Relaxed structures from a DFT study of B at the Σ5 (210)[001] symmetric tilt grain boundary in bcc Mo

They can include metastable forms and reference structures, such as a clean host or a free molecule. Learned potentials proposed many of the starting structures, and made any amorphous part.

A periodic cell (1 B and 145 Mo atoms), relaxed in r2SCAN with the first 21 atoms held:
146
Lattice="12.6031 0 0 0 7.0453 0 0 0 26.1918" pbc="T T T"
Mo 9.452 1.679 0
Mo 4.401 1.765 0.131
Mo 6.965 1.769 0.29
Mo 2.405 4.184 1.033
Mo 5.536 4.225 1.046
Mo 8.645 4.182 1.039
Mo 11.814 4.15 1.012
Mo 0.781 6.439 1.406
Mo 10.29 6.401 1.434
Mo 7.126 6.347 1.508
Mo 3.927 6.376 1.476
Mo 11.779 6.347 24.684
Mo 2.375 6.376 24.716
Mo 5.52 6.439 24.786
Mo 8.614 6.401 24.758
Mo 0.765 4.225 25.146
Mo 3.897 4.184 25.158
Mo 7.091 4.15 25.18
Mo 10.26 4.182 25.152
Mo 11.94 1.769 25.902
Mo 1.901 1.765 26.061
Mo 11.818 1.404 2.285
Mo 2.429 1.39 2.374
Mo 5.533 1.367 2.489
Mo 8.666 1.373 2.459
Mo 0.813 3.502 3.033
Mo 10.242 3.501 3.048
Mo 3.977 3.509 3.072
Mo 7.096 3.502 3.097
Mo 2.381 5.633 3.709
Mo 8.684 5.623 3.742
Mo 11.835 5.636 3.677
Mo 5.532 5.624 3.758
Mo 0.801 0.652 4.412
Mo 10.265 0.654 4.442
Mo 3.95 0.658 4.462
Mo 7.108 0.654 4.476
Mo 11.831 2.785 5.127
Mo 2.377 2.785 5.15
Mo 5.53 2.792 5.208
Mo 8.68 2.786 5.19
Mo 0.804 4.885 5.831
Mo 10.256 4.881 5.841
Mo 3.955 4.888 5.859
Mo 7.106 4.895 5.886
Mo 11.829 6.985 6.532
Mo 2.378 6.984 6.552
Mo 5.527 6.989 6.606
Mo 8.684 6.985 6.594
Mo 0.801 2.029 7.244
Mo 3.949 2.044 7.288
Mo 7.104 2.047 7.294
Mo 10.257 2.041 7.274
Mo 2.384 4.144 7.937
Mo 11.824 4.144 7.923
Mo 8.685 4.148 7.992
Mo 5.527 4.151 8.004
Mo 0.802 6.277 8.658
Mo 3.96 6.28 8.694
Mo 7.105 6.283 8.732
Mo 10.25 6.281 8.677
Mo 2.375 1.279 9.407
Mo 8.675 1.301 9.443
Mo 11.827 1.281 9.394
Mo 5.529 1.302 9.455
Mo 0.795 3.412 9.973
Mo 10.274 3.43 10.046
Mo 3.927 3.434 10.058
Mo 7.104 3.451 10.063
Mo 2.316 5.538 10.723
Mo 11.884 5.546 10.708
Mo 5.495 5.573 10.841
Mo 8.753 5.572 10.82
Mo 3.904 0.565 11.686
Mo 7.088 0.578 11.719
Mo 10.278 0.578 11.672
Mo 2.312 2.721 12.03
Mo 11.868 2.716 12.028
Mo 5.505 2.848 12.068
Mo 8.681 2.849 12.062
B 0.777 4.555 12.168
Mo 0.782 0.168 12.392
Mo 11.32 5.211 13.208
Mo 2.786 5.216 13.252
Mo 5.58 5.294 13.342
Mo 8.505 5.29 13.311
Mo 3.952 2.904 14.104
Mo 7.075 2.902 14.117
Mo 10.198 2.902 14.103
Mo 0.776 3.059 14.077
Mo 2.35 0.775 14.575
Mo 5.503 0.76 14.6
Mo 8.651 0.752 14.59
Mo 11.802 0.768 14.563
Mo 0.768 5.781 15.274
Mo 7.071 5.735 15.508
Mo 10.186 5.747 15.465
Mo 3.954 5.75 15.49
Mo 2.354 3.64 16.102
Mo 8.635 3.601 16.148
Mo 11.791 3.642 16.092
Mo 5.504 3.599 16.156
Mo 0.77 1.496 16.743
Mo 3.921 1.48 16.806
Mo 7.071 1.473 16.823
Mo 10.221 1.478 16.795
Mo 2.334 6.439 17.48
Mo 5.494 6.421 17.534
Mo 8.652 6.423 17.524
Mo 11.812 6.439 17.471
Mo 0.771 4.314 18.175
Mo 3.921 4.299 18.242
Mo 10.224 4.3 18.224
Mo 7.072 4.287 18.271
Mo 2.347 2.188 18.901
Mo 5.495 2.172 18.942
Mo 8.643 2.173 18.933
Mo 11.796 2.187 18.892
Mo 0.772 0.073 19.588
Mo 3.92 0.065 19.643
Mo 10.22 0.064 19.624
Mo 7.068 0.06 19.666
Mo 2.345 5.004 20.328
Mo 11.8 5.003 20.315
Mo 5.496 4.99 20.367
Mo 8.646 4.993 20.355
Mo 0.768 2.894 20.98
Mo 3.918 2.884 21.035
Mo 10.218 2.885 21.009
Mo 7.066 2.881 21.069
Mo 2.35 0.744 21.733
Mo 11.797 0.742 21.716
Mo 5.496 0.738 21.779
Mo 8.635 0.736 21.761
Mo 0.772 5.695 22.441
Mo 3.921 5.699 22.485
Mo 7.068 5.704 22.522
Mo 10.221 5.693 22.464
Mo 2.327 3.571 23.109
Mo 8.662 3.561 23.136
Mo 11.812 3.563 23.092
Mo 5.489 3.56 23.151
Mo 0.765 1.416 23.699
Mo 10.24 1.422 23.732
Mo 3.867 1.431 23.813
Mo 7.079 1.443 23.91

A periodic cell (1 B and 145 Mo atoms), relaxed in r2SCAN with the first 21 atoms held:
146
Lattice="12.6031 0 0 0 7.0453 0 0 0 26.1918" pbc="T T T"
Mo 9.452 1.679 0
Mo 4.401 1.765 0.131
Mo 6.965 1.769 0.29
Mo 2.405 4.184 1.033
Mo 5.536 4.225 1.046
Mo 8.645 4.182 1.039
Mo 11.814 4.15 1.012
Mo 0.781 6.439 1.406
Mo 10.29 6.401 1.434
Mo 7.126 6.347 1.508
Mo 3.927 6.376 1.476
Mo 11.779 6.347 24.684
Mo 2.375 6.376 24.716
Mo 5.52 6.439 24.786
Mo 8.614 6.401 24.758
Mo 0.765 4.225 25.146
Mo 3.897 4.184 25.158
Mo 7.091 4.15 25.18
Mo 10.26 4.182 25.152
Mo 11.94 1.769 25.902
Mo 1.901 1.765 26.061
Mo 11.822 1.403 2.285
Mo 2.425 1.387 2.377
Mo 5.529 1.367 2.489
Mo 8.662 1.373 2.456
Mo 0.813 3.499 3.035
Mo 10.243 3.5 3.046
Mo 3.973 3.509 3.079
Mo 7.093 3.499 3.09
Mo 2.378 5.632 3.722
Mo 8.682 5.619 3.73
Mo 11.837 5.635 3.676
Mo 5.526 5.622 3.757
Mo 10.267 0.645 4.429
Mo 0.802 0.654 4.425
Mo 3.944 0.654 4.461
Mo 7.102 0.654 4.475
Mo 11.831 2.781 5.128
Mo 2.375 2.784 5.163
Mo 5.521 2.789 5.208
Mo 8.68 2.782 5.176
Mo 0.805 4.878 5.834
Mo 10.258 4.881 5.839
Mo 3.947 4.892 5.876
Mo 7.099 4.885 5.869
Mo 11.837 6.981 6.533
Mo 2.37 6.983 6.58
Mo 5.519 6.986 6.604
Mo 8.679 6.979 6.567
Mo 0.798 2.038 7.268
Mo 3.943 2.044 7.288
Mo 7.099 2.04 7.293
Mo 10.256 2.024 7.25
Mo 8.669 4.14 7.946
Mo 11.836 4.139 7.925
Mo 2.369 4.143 7.982
Mo 5.524 4.146 8.003
Mo 0.804 6.273 8.675
Mo 3.944 6.277 8.726
Mo 7.089 6.279 8.697
Mo 10.252 6.273 8.664
Mo 2.371 1.294 9.438
Mo 8.671 1.276 9.413
Mo 11.827 1.275 9.395
Mo 5.514 1.298 9.453
Mo 0.771 3.425 10.043
Mo 10.247 3.407 9.976
Mo 3.941 3.446 10.058
Mo 7.115 3.429 10.06
Mo 8.73 5.537 10.72
Mo 11.765 5.534 10.714
Mo 2.313 5.566 10.821
Mo 5.573 5.569 10.836
Mo 0.754 0.566 11.672
Mo 3.942 0.57 11.713
Mo 7.128 0.567 11.688
Mo 8.721 2.712 12.033
Mo 11.767 2.711 12.028
Mo 2.352 2.843 12.06
Mo 5.529 2.843 12.066
B 10.245 4.549 12.172
Mo 10.243 0.16 12.393
Mo 8.204 5.205 13.232
Mo 12.282 5.207 13.226
Mo 2.481 5.282 13.317
Mo 5.403 5.285 13.332
Mo 0.817 2.894 14.098
Mo 3.94 2.892 14.115
Mo 7.062 2.894 14.108
Mo 10.24 3.05 14.08
Mo 2.363 0.744 14.586
Mo 5.513 0.749 14.599
Mo 8.661 0.764 14.575
Mo 11.812 0.762 14.564
Mo 10.236 5.772 15.276
Mo 0.82 5.74 15.473
Mo 3.937 5.727 15.506
Mo 7.055 5.74 15.483
Mo 2.368 3.592 16.144
Mo 8.652 3.632 16.104
Mo 11.818 3.634 16.094
Mo 5.499 3.592 16.155
Mo 10.232 1.487 16.749
Mo 0.78 1.472 16.789
Mo 3.936 1.466 16.818
Mo 7.085 1.471 16.81
Mo 2.355 6.416 17.518
Mo 5.517 6.415 17.532
Mo 8.671 6.431 17.486
Mo 11.794 6.432 17.471
Mo 0.779 4.293 18.221
Mo 7.088 4.293 18.248
Mo 10.231 4.308 18.18
Mo 3.938 4.28 18.262
Mo 2.357 2.167 18.925
Mo 5.51 2.167 18.942
Mo 8.653 2.181 18.908
Mo 11.803 2.181 18.892
Mo 0.774 0.059 19.616
Mo 3.938 0.053 19.65
Mo 10.222 0.066 19.597
Mo 7.085 0.06 19.658
Mo 2.355 4.991 20.344
Mo 8.655 4.995 20.338
Mo 11.798 4.998 20.314
Mo 5.51 4.986 20.367
Mo 0.772 2.882 20.993
Mo 3.929 2.877 21.047
Mo 10.222 2.888 20.996
Mo 7.077 2.88 21.057
Mo 2.359 0.734 21.744
Mo 11.798 0.739 21.717
Mo 5.506 0.734 21.778
Mo 8.643 0.738 21.75
Mo 0.775 5.687 22.448
Mo 3.932 5.695 22.492
Mo 7.079 5.702 22.515
Mo 10.223 5.694 22.456
Mo 2.331 3.562 23.117
Mo 8.667 3.564 23.129
Mo 11.812 3.56 23.092
Mo 5.496 3.558 23.151
Mo 0.767 1.411 23.703
Mo 10.242 1.422 23.729
Mo 3.874 1.428 23.817
Mo 7.09 1.442 23.908

A periodic cell (1 B and 146 Mo atoms), relaxed in r2SCAN with the first 21 atoms held:
147
Lattice="12.6031 0 0 0 7.0453 0 0 0 26.1918" pbc="T T T"
Mo 9.452 1.679 0
Mo 4.401 1.765 0.131
Mo 6.965 1.769 0.29
Mo 2.405 4.184 1.033
Mo 5.536 4.225 1.046
Mo 8.645 4.182 1.039
Mo 11.814 4.15 1.012
Mo 0.781 6.439 1.406
Mo 10.29 6.401 1.434
Mo 7.126 6.347 1.508
Mo 3.927 6.376 1.476
Mo 11.779 6.347 24.684
Mo 2.375 6.376 24.716
Mo 5.52 6.439 24.786
Mo 8.614 6.401 24.758
Mo 0.765 4.225 25.146
Mo 3.897 4.184 25.158
Mo 7.091 4.15 25.18
Mo 10.26 4.182 25.152
Mo 11.94 1.769 25.902
Mo 1.901 1.765 26.061
Mo 11.817 1.406 2.276
Mo 2.425 1.392 2.363
Mo 8.663 1.376 2.446
Mo 5.53 1.369 2.477
Mo 0.81 3.507 3.022
Mo 10.241 3.505 3.037
Mo 3.974 3.512 3.061
Mo 7.094 3.507 3.084
Mo 2.376 5.64 3.696
Mo 5.528 5.63 3.734
Mo 8.682 5.63 3.721
Mo 11.832 5.643 3.664
Mo 0.798 0.668 4.401
Mo 3.945 0.666 4.441
Mo 10.264 0.662 4.422
Mo 7.105 0.66 4.455
Mo 2.372 2.799 5.13
Mo 11.827 2.799 5.111
Mo 5.524 2.802 5.179
Mo 8.679 2.796 5.162
Mo 0.798 4.902 5.812
Mo 3.946 4.905 5.834
Mo 10.256 4.898 5.818
Mo 7.103 4.902 5.857
Mo 2.372 7.007 6.529
Mo 11.823 7.006 6.511
Mo 5.522 7.002 6.563
Mo 8.682 6.999 6.556
Mo 7.099 2.042 7.249
Mo 0.794 2.066 7.23
Mo 10.25 2.062 7.245
Mo 3.944 2.063 7.255
Mo 2.368 4.167 7.916
Mo 5.514 4.166 7.947
Mo 8.685 4.165 7.939
Mo 11.826 4.168 7.906
Mo 0.793 6.311 8.633
Mo 10.245 6.303 8.649
Mo 3.948 6.305 8.659
Mo 7.097 6.288 8.694
Mo 2.364 1.343 9.369
Mo 5.512 1.295 9.4
Mo 8.679 1.295 9.396
Mo 11.822 1.342 9.359
Mo 7.093 3.403 9.958
Mo 0.788 3.481 10.003
Mo 3.926 3.462 10.023
Mo 10.257 3.46 10.017
Mo 2.37 5.611 10.63
Mo 11.814 5.612 10.628
Mo 5.524 5.542 10.782
Mo 8.664 5.539 10.776
Mo 0.787 0.683 11.596
Mo 3.978 0.597 11.667
Mo 7.087 0.567 11.714
Mo 10.2 0.597 11.657
Mo 2.35 2.823 12.049
Mo 5.49 2.762 12.049
Mo 8.691 2.764 12.05
Mo 11.826 2.82 12.048
B 7.089 4.346 12.004
Mo 0.784 5.252 12.777
Mo 3.255 5.382 13.096
Mo 10.916 5.378 13.091
Mo 5.705 5.355 13.454
Mo 8.459 5.365 13.452
Mo 0.782 2.931 14.105
Mo 3.957 2.928 14.125
Mo 7.085 2.943 14.109
Mo 10.212 2.93 14.126
Mo 2.322 0.668 14.532
Mo 11.846 0.666 14.529
Mo 5.474 0.784 14.616
Mo 8.691 0.784 14.613
Mo 0.782 5.668 15.368
Mo 3.946 5.712 15.57
Mo 7.081 5.749 15.616
Mo 10.218 5.711 15.564
Mo 2.364 3.566 16.137
Mo 11.795 3.566 16.135
Mo 5.517 3.581 16.186
Mo 8.638 3.584 16.182
Mo 0.778 1.424 16.767
Mo 3.924 1.452 16.827
Mo 7.077 1.471 16.839
Mo 10.234 1.452 16.821
Mo 2.345 6.4 17.529
Mo 11.815 6.399 17.524
Mo 5.498 6.407 17.584
Mo 8.659 6.408 17.579
Mo 0.779 4.257 18.21
Mo 3.93 4.26 18.276
Mo 7.078 4.262 18.306
Mo 10.229 4.26 18.265
Mo 2.352 2.153 18.925
Mo 11.802 2.151 18.92
Mo 5.5 2.151 18.963
Mo 8.649 2.152 18.957
Mo 0.779 0.037 19.616
Mo 10.226 0.041 19.65
Mo 3.925 0.042 19.665
Mo 7.073 0.043 19.696
Mo 11.805 4.976 20.342
Mo 2.351 4.976 20.353
Mo 5.5 4.971 20.392
Mo 8.651 4.973 20.382
Mo 0.774 2.867 20.999
Mo 10.224 2.863 21.032
Mo 3.922 2.863 21.057
Mo 7.071 2.864 21.09
Mo 2.353 0.724 21.748
Mo 11.801 0.722 21.733
Mo 5.498 0.722 21.794
Mo 8.638 0.719 21.778
Mo 0.775 5.678 22.456
Mo 3.923 5.685 22.498
Mo 7.07 5.69 22.54
Mo 10.224 5.678 22.478
Mo 11.815 3.546 23.105
Mo 2.329 3.554 23.123
Mo 5.49 3.545 23.165
Mo 8.664 3.546 23.152
Mo 0.769 1.402 23.71
Mo 10.242 1.409 23.743
Mo 3.869 1.421 23.823
Mo 7.081 1.434 23.922

A periodic cell (1 B and 146 Mo atoms), relaxed in r2SCAN with the first 21 atoms held:
147
Lattice="12.6031 0 0 0 7.0453 0 0 0 26.1918" pbc="T T T"
Mo 9.452 1.679 0
Mo 4.401 1.765 0.131
Mo 6.965 1.769 0.29
Mo 2.405 4.184 1.033
Mo 5.536 4.225 1.046
Mo 8.645 4.182 1.039
Mo 11.814 4.15 1.012
Mo 0.781 6.439 1.406
Mo 10.29 6.401 1.434
Mo 7.126 6.347 1.508
Mo 3.927 6.376 1.476
Mo 11.779 6.347 24.684
Mo 2.375 6.376 24.716
Mo 5.52 6.439 24.786
Mo 8.614 6.401 24.758
Mo 0.765 4.225 25.146
Mo 3.897 4.184 25.158
Mo 7.091 4.15 25.18
Mo 10.26 4.182 25.152
Mo 11.94 1.769 25.902
Mo 1.901 1.765 26.061
Mo 11.813 1.435 2.277
Mo 2.426 1.423 2.363
Mo 5.533 1.402 2.478
Mo 8.663 1.41 2.453
Mo 0.809 3.546 3.027
Mo 10.242 3.549 3.048
Mo 7.097 3.546 3.086
Mo 3.975 3.553 3.062
Mo 2.373 5.688 3.682
Mo 5.531 5.679 3.73
Mo 8.685 5.679 3.721
Mo 11.83 5.691 3.663
Mo 0.795 0.725 4.397
Mo 3.945 0.724 4.433
Mo 10.262 0.721 4.426
Mo 7.109 0.723 4.459
Mo 2.371 2.867 5.123
Mo 11.826 2.864 5.113
Mo 5.529 2.868 5.177
Mo 8.681 2.865 5.176
Mo 0.795 4.974 5.801
Mo 3.95 4.981 5.824
Mo 7.109 4.977 5.85
Mo 10.254 4.972 5.824
Mo 2.366 0.047 6.512
Mo 11.822 0.044 6.509
Mo 5.53 0.045 6.553
Mo 8.685 0.037 6.566
Mo 0.792 2.155 7.228
Mo 3.945 2.156 7.245
Mo 7.103 2.152 7.272
Mo 10.251 2.153 7.257
Mo 2.37 4.266 7.896
Mo 5.527 4.263 7.935
Mo 11.826 4.262 7.906
Mo 8.68 4.259 7.973
Mo 0.787 6.411 8.608
Mo 3.952 6.414 8.622
Mo 7.111 6.402 8.668
Mo 10.242 6.4 8.653
Mo 8.676 1.426 9.418
Mo 2.366 1.474 9.36
Mo 5.528 1.457 9.38
Mo 11.817 1.454 9.357
Mo 0.804 3.584 10.006
Mo 3.925 3.588 10.018
Mo 10.256 3.566 10.047
Mo 7.086 3.569 10.057
Mo 5.506 5.714 10.631
Mo 11.834 5.716 10.62
Mo 2.365 5.752 10.579
Mo 8.676 5.67 10.817
Mo 0.759 0.788 11.574
Mo 3.982 0.788 11.588
Mo 7.131 0.671 11.664
Mo 10.209 0.671 11.653
Mo 2.362 2.948 12.085
Mo 5.492 2.941 12.072
Mo 8.668 2.935 12.085
Mo 11.838 2.928 12.064
Mo 0.978 5.36 12.739
Mo 3.729 5.372 12.746
Mo 6.181 5.402 13.106
Mo 11.127 5.374 13.09
Mo 8.652 5.258 13.408
Mo 0.758 2.765 14.142
Mo 3.958 2.769 14.147
Mo 7.093 2.83 14.142
Mo 10.22 2.822 14.141
B 2.357 4.348 14.192
Mo 2.354 0.571 14.482
Mo 5.464 0.607 14.538
Mo 11.845 0.599 14.521
Mo 8.649 0.684 14.588
Mo 0.785 5.545 15.41
Mo 3.923 5.542 15.423
Mo 7.071 5.613 15.567
Mo 10.231 5.614 15.553
Mo 2.353 3.406 16.238
Mo 5.514 3.462 16.181
Mo 8.649 3.485 16.184
Mo 11.79 3.465 16.164
Mo 0.77 1.298 16.79
Mo 3.934 1.297 16.806
Mo 7.076 1.344 16.831
Mo 10.224 1.346 16.815
Mo 2.354 6.29 17.505
Mo 5.498 6.305 17.55
Mo 11.808 6.308 17.526
Mo 8.65 6.315 17.552
Mo 0.769 4.168 18.245
Mo 3.938 4.167 18.265
Mo 7.075 4.169 18.286
Mo 10.223 4.17 18.263
Mo 2.354 2.046 18.949
Mo 11.801 2.064 18.93
Mo 5.498 2.065 18.954
Mo 8.645 2.068 18.954
Mo 0.778 7.003 19.628
Mo 10.223 7.008 19.647
Mo 3.93 7.002 19.653
Mo 7.066 7.008 19.681
Mo 2.354 4.903 20.347
Mo 11.8 4.907 20.346
Mo 5.501 4.9 20.383
Mo 8.646 4.905 20.369
Mo 0.773 2.803 21.013
Mo 10.22 2.802 21.034
Mo 3.924 2.798 21.057
Mo 7.068 2.801 21.082
Mo 11.799 0.665 21.735
Mo 2.356 0.664 21.752
Mo 5.498 0.667 21.786
Mo 8.635 0.666 21.774
Mo 0.775 5.631 22.457
Mo 3.925 5.64 22.493
Mo 7.068 5.646 22.527
Mo 10.221 5.632 22.475
Mo 2.329 3.516 23.127
Mo 11.813 3.505 23.111
Mo 5.49 3.506 23.167
Mo 8.662 3.51 23.156
Mo 0.769 1.369 23.716
Mo 10.239 1.38 23.746
Mo 3.873 1.391 23.826
Mo 7.08 1.408 23.917

A periodic cell (1 B and 145 Mo atoms), relaxed in r2SCAN with the first 21 atoms held:
146
Lattice="12.6031 0 0 0 7.0453 0 0 0 26.1918" pbc="T T T"
Mo 9.452 1.679 0
Mo 4.401 1.765 0.131
Mo 6.965 1.769 0.29
Mo 2.405 4.184 1.033
Mo 5.536 4.225 1.046
Mo 8.645 4.182 1.039
Mo 11.814 4.15 1.012
Mo 0.781 6.439 1.406
Mo 10.29 6.401 1.434
Mo 7.126 6.347 1.508
Mo 3.927 6.376 1.476
Mo 11.779 6.347 24.684
Mo 2.375 6.376 24.716
Mo 5.52 6.439 24.786
Mo 8.614 6.401 24.758
Mo 0.765 4.225 25.146
Mo 3.897 4.184 25.158
Mo 7.091 4.15 25.18
Mo 10.26 4.182 25.152
Mo 11.94 1.769 25.902
Mo 1.901 1.765 26.061
Mo 11.829 1.442 2.283
Mo 2.432 1.434 2.381
Mo 5.532 1.412 2.49
Mo 8.667 1.417 2.457
Mo 0.818 3.564 3.051
Mo 3.975 3.569 3.084
Mo 7.097 3.556 3.093
Mo 10.25 3.558 3.053
Mo 2.381 5.703 3.715
Mo 5.531 5.689 3.745
Mo 8.693 5.687 3.721
Mo 11.847 5.702 3.676
Mo 0.809 0.741 4.425
Mo 10.275 0.731 4.43
Mo 3.948 0.741 4.46
Mo 7.111 0.733 4.464
Mo 11.84 2.88 5.133
Mo 2.379 2.889 5.17
Mo 5.527 2.885 5.2
Mo 8.688 2.878 5.17
Mo 0.812 4.995 5.844
Mo 10.269 4.987 5.833
Mo 3.95 5 5.867
Mo 7.108 4.992 5.86
Mo 11.849 0.061 6.532
Mo 2.378 0.068 6.578
Mo 5.523 0.061 6.578
Mo 8.694 0.053 6.558
Mo 0.809 2.182 7.274
Mo 3.953 2.184 7.295
Mo 7.109 2.167 7.275
Mo 10.268 2.167 7.256
Mo 8.691 4.282 7.942
Mo 11.845 4.293 7.939
Mo 2.383 4.308 7.999
Mo 5.531 4.295 7.975
Mo 0.821 6.433 8.697
Mo 3.942 6.433 8.717
Mo 7.104 6.418 8.681
Mo 10.268 6.417 8.665
Mo 2.381 1.487 9.434
Mo 5.53 1.472 9.406
Mo 8.686 1.467 9.383
Mo 11.839 1.474 9.379
Mo 10.251 3.593 10.039
Mo 0.799 3.632 10.078
Mo 3.962 3.635 10.098
Mo 7.118 3.594 10.055
Mo 5.573 5.741 10.731
Mo 8.69 5.728 10.696
Mo 11.809 5.744 10.696
Mo 2.387 5.773 10.906
Mo 7.1 0.742 11.612
Mo 0.802 0.775 11.605
Mo 3.951 0.761 11.629
Mo 10.255 0.752 11.596
Mo 5.561 2.897 12.093
Mo 8.684 2.893 12.081
Mo 11.807 2.898 12.087
Mo 2.377 3.047 12.108
Mo 0.385 5.211 12.921
Mo 7.262 5.28 12.896
Mo 10.195 5.286 12.853
Mo 4.438 5.207 12.981
Mo 2.368 0.16 13.797
B 2.377 4.543 14.019
Mo 7.072 2.841 14.137
Mo 10.245 2.842 14.127
Mo 0.837 2.712 14.156
Mo 3.889 2.712 14.161
Mo 5.475 0.571 14.524
Mo 8.664 0.571 14.482
Mo 11.849 0.557 14.5
Mo 7 5.565 15.382
Mo 10.243 5.566 15.353
Mo 0.831 5.532 15.456
Mo 3.874 5.534 15.482
Mo 8.641 3.44 16.142
Mo 11.817 3.43 16.129
Mo 2.352 3.406 16.209
Mo 5.478 3.422 16.154
Mo 10.216 1.295 16.742
Mo 0.766 1.275 16.768
Mo 3.928 1.276 16.79
Mo 7.076 1.292 16.765
Mo 2.346 6.275 17.515
Mo 5.508 6.272 17.523
Mo 8.645 6.273 17.475
Mo 11.787 6.276 17.49
Mo 0.761 4.14 18.235
Mo 7.071 4.141 18.224
Mo 10.22 4.144 18.196
Mo 3.934 4.138 18.259
Mo 2.35 2.024 18.931
Mo 5.5 2.036 18.927
Mo 8.643 2.04 18.914
Mo 11.792 2.039 18.898
Mo 0.767 6.98 19.614
Mo 3.934 6.98 19.643
Mo 7.071 6.982 19.631
Mo 10.212 6.983 19.594
Mo 2.351 4.887 20.338
Mo 8.645 4.886 20.329
Mo 11.791 4.884 20.32
Mo 5.505 4.877 20.36
Mo 0.767 2.784 20.998
Mo 3.923 2.781 21.044
Mo 10.213 2.784 21
Mo 7.071 2.783 21.052
Mo 2.353 0.648 21.745
Mo 8.635 0.649 21.748
Mo 11.792 0.653 21.716
Mo 5.502 0.653 21.767
Mo 0.769 5.618 22.446
Mo 10.217 5.623 22.448
Mo 3.926 5.629 22.485
Mo 7.07 5.637 22.503
Mo 2.328 3.506 23.123
Mo 8.661 3.504 23.134
Mo 11.809 3.498 23.101
Mo 5.492 3.498 23.158
Mo 0.765 1.365 23.707
Mo 10.233 1.375 23.733
Mo 3.876 1.387 23.818
Mo 7.081 1.403 23.906

A periodic cell (1 B and 146 Mo atoms), relaxed in r2SCAN with the first 21 atoms held:
147
Lattice="12.6031 0 0 0 7.0453 0 0 0 26.1918" pbc="T T T"
Mo 9.452 1.679 0
Mo 4.401 1.765 0.131
Mo 6.965 1.769 0.29
Mo 2.405 4.184 1.033
Mo 5.536 4.225 1.046
Mo 8.645 4.182 1.039
Mo 11.814 4.15 1.012
Mo 0.781 6.439 1.406
Mo 10.29 6.401 1.434
Mo 7.126 6.347 1.508
Mo 3.927 6.376 1.476
Mo 11.779 6.347 24.684
Mo 2.375 6.376 24.716
Mo 5.52 6.439 24.786
Mo 8.614 6.401 24.758
Mo 0.765 4.225 25.146
Mo 3.897 4.184 25.158
Mo 7.091 4.15 25.18
Mo 10.26 4.182 25.152
Mo 11.94 1.769 25.902
Mo 1.901 1.765 26.061
Mo 11.815 1.409 2.277
Mo 2.423 1.396 2.364
Mo 8.664 1.38 2.448
Mo 5.531 1.374 2.476
Mo 0.809 3.509 3.025
Mo 10.242 3.513 3.043
Mo 3.972 3.519 3.06
Mo 7.095 3.509 3.08
Mo 2.372 5.645 3.695
Mo 5.527 5.636 3.732
Mo 8.684 5.636 3.719
Mo 11.832 5.649 3.668
Mo 0.796 0.672 4.406
Mo 3.942 0.674 4.436
Mo 10.266 0.664 4.422
Mo 7.107 0.671 4.456
Mo 2.368 2.807 5.131
Mo 11.827 2.803 5.114
Mo 5.524 2.811 5.175
Mo 8.681 2.805 5.162
Mo 0.795 4.906 5.809
Mo 3.944 4.917 5.836
Mo 7.103 4.913 5.845
Mo 10.256 4.903 5.831
Mo 2.359 7.015 6.528
Mo 11.827 7.008 6.521
Mo 5.526 7.016 6.554
Mo 8.685 7.007 6.556
Mo 0.79 2.072 7.238
Mo 3.94 2.076 7.248
Mo 10.254 2.05 7.233
Mo 7.102 2.071 7.262
Mo 2.367 4.177 7.916
Mo 5.521 4.177 7.937
Mo 8.669 4.174 7.938
Mo 11.832 4.173 7.918
Mo 0.787 6.313 8.643
Mo 3.942 6.325 8.649
Mo 7.103 6.317 8.665
Mo 10.25 6.296 8.677
Mo 8.668 1.305 9.394
Mo 11.826 1.304 9.378
Mo 2.364 1.352 9.368
Mo 5.516 1.356 9.383
Mo 10.244 3.413 9.947
Mo 0.801 3.47 10.011
Mo 3.937 3.494 10.015
Mo 7.079 3.473 10.027
Mo 2.357 5.622 10.631
Mo 5.521 5.623 10.64
Mo 8.677 5.553 10.774
Mo 11.812 5.55 10.766
Mo 3.936 0.693 11.611
Mo 0.747 0.616 11.653
Mo 7.128 0.613 11.671
Mo 10.239 0.579 11.703
Mo 8.641 2.774 12.047
Mo 11.841 2.774 12.041
B 10.241 4.355 11.994
Mo 2.373 2.837 12.052
Mo 5.502 2.837 12.054
Mo 3.936 5.266 12.791
Mo 1.464 5.406 13.09
Mo 6.41 5.403 13.101
Mo 8.862 5.374 13.447
Mo 11.611 5.378 13.441
Mo 0.762 2.949 14.12
Mo 3.935 2.945 14.111
Mo 7.107 2.944 14.125
Mo 10.236 2.955 14.103
Mo 2.398 0.68 14.532
Mo 5.473 0.682 14.541
Mo 8.619 0.795 14.609
Mo 11.849 0.796 14.602
Mo 3.937 5.677 15.381
Mo 0.772 5.723 15.562
Mo 7.095 5.721 15.573
Mo 10.234 5.76 15.607
Mo 2.348 3.576 16.14
Mo 5.516 3.572 16.15
Mo 8.669 3.593 16.18
Mo 11.792 3.595 16.171
Mo 3.934 1.432 16.783
Mo 0.789 1.464 16.813
Mo 7.073 1.46 16.832
Mo 10.228 1.482 16.824
Mo 2.37 6.408 17.53
Mo 5.497 6.406 17.545
Mo 8.646 6.419 17.577
Mo 11.815 6.421 17.564
Mo 3.935 4.265 18.23
Mo 0.784 4.269 18.258
Mo 7.078 4.267 18.286
Mo 10.228 4.272 18.285
Mo 2.36 2.159 18.926
Mo 5.502 2.159 18.942
Mo 11.805 2.161 18.941
Mo 8.645 2.161 18.955
Mo 3.936 0.043 19.642
Mo 0.79 0.051 19.64
Mo 7.066 0.05 19.681
Mo 10.219 0.051 19.664
Mo 2.362 4.983 20.355
Mo 5.501 4.977 20.375
Mo 8.645 4.981 20.381
Mo 11.806 4.986 20.358
Mo 0.78 2.872 21.015
Mo 3.928 2.87 21.041
Mo 10.22 2.872 21.042
Mo 7.069 2.868 21.078
Mo 2.362 0.729 21.749
Mo 11.8 0.727 21.743
Mo 5.498 0.729 21.782
Mo 8.634 0.726 21.778
Mo 0.78 5.683 22.463
Mo 3.929 5.691 22.492
Mo 7.067 5.696 22.528
Mo 10.22 5.682 22.488
Mo 11.815 3.548 23.112
Mo 2.334 3.558 23.123
Mo 5.492 3.553 23.154
Mo 8.661 3.55 23.151
Mo 0.772 1.405 23.714
Mo 10.24 1.413 23.746
Mo 3.874 1.425 23.82
Mo 7.078 1.438 23.917
